Relaxed crystal structures

Cs2Bi4Se7 (P21/m), relaxed in r2SCAN+rVV10:
{"group": "P2_1/m", "cell": {"a": 13.273, "b": 4.215, "c": 15.42, "beta": 94.55}, "sites": [["Cs", "2e", 0.0713, 0.25, 0.1897], ["Cs", "2e", 0.6705, 0.25, 0.6217], ["Bi", "2e", 0.3302, 0.25, 0.7253], ["Bi", "2e", 0.4453, 0.25, 0.122], ["Bi", "2e", 0.7702, 0.25, 0.0491], ["Bi", "2e", 0.8942, 0.25, 0.4275], ["Se", "2e", 0.0949, 0.25, 0.9626], ["Se", "2e", 0.2557, 0.25, 0.5477], ["Se", "2e", 0.404, 0.25, 0.918], ["Se", "2e", 0.5157, 0.25, 0.2987], ["Se", "2e", 0.7048, 0.25, 0.8594], ["Se", "2e", 0.8116, 0.25, 0.239], ["Se", "2e", 0.9554, 0.25, 0.6082]]}

LaBiSe (P4/nmm), relaxed in r2SCAN+rVV10:
{"group": "P4/nmm", "origin": 2, "cell": {"a": 4.349, "c": 9.292}, "sites": [["La", "2c", 0.25, 0.25, 0.3039], ["Bi", "2a", 0.75, 0.25, 0], ["Se", "2c", 0.25, 0.25, 0.6303]]}

SrBi2Se4 (R-3m), relaxed in r2SCAN+rVV10:
{"group": "R-3m", "cell": {"a": 4.225, "c": 40.089}, "sites": [["Sr", "3a", 0, 0, 0], ["Bi", "6c", 0, 0, 0.4279], ["Se", "6c", 0, 0, 0.132], ["Se", "6c", 0, 0, 0.287]]}

PbBi2TeSe3 (P21/m), relaxed in r2SCAN+rVV10:
{"group": "P2_1/m", "cell": {"a": 8.838, "b": 4.257, "c": 12.002, "beta": 86.79}, "sites": [["Pb", "2e", 0.1032, 0.25, 0.1565], ["Bi", "2e", 0.6431, 0.25, 0.1502], ["Bi", "2e", 0.669, 0.25, 0.6077], ["Te", "2e", 0.627, 0.25, 0.8718], ["Se", "2e", 0.1408, 0.25, 0.8756], ["Se", "2e", 0.1153, 0.25, 0.3934], ["Se", "2e", 0.5816, 0.25, 0.3755]]}
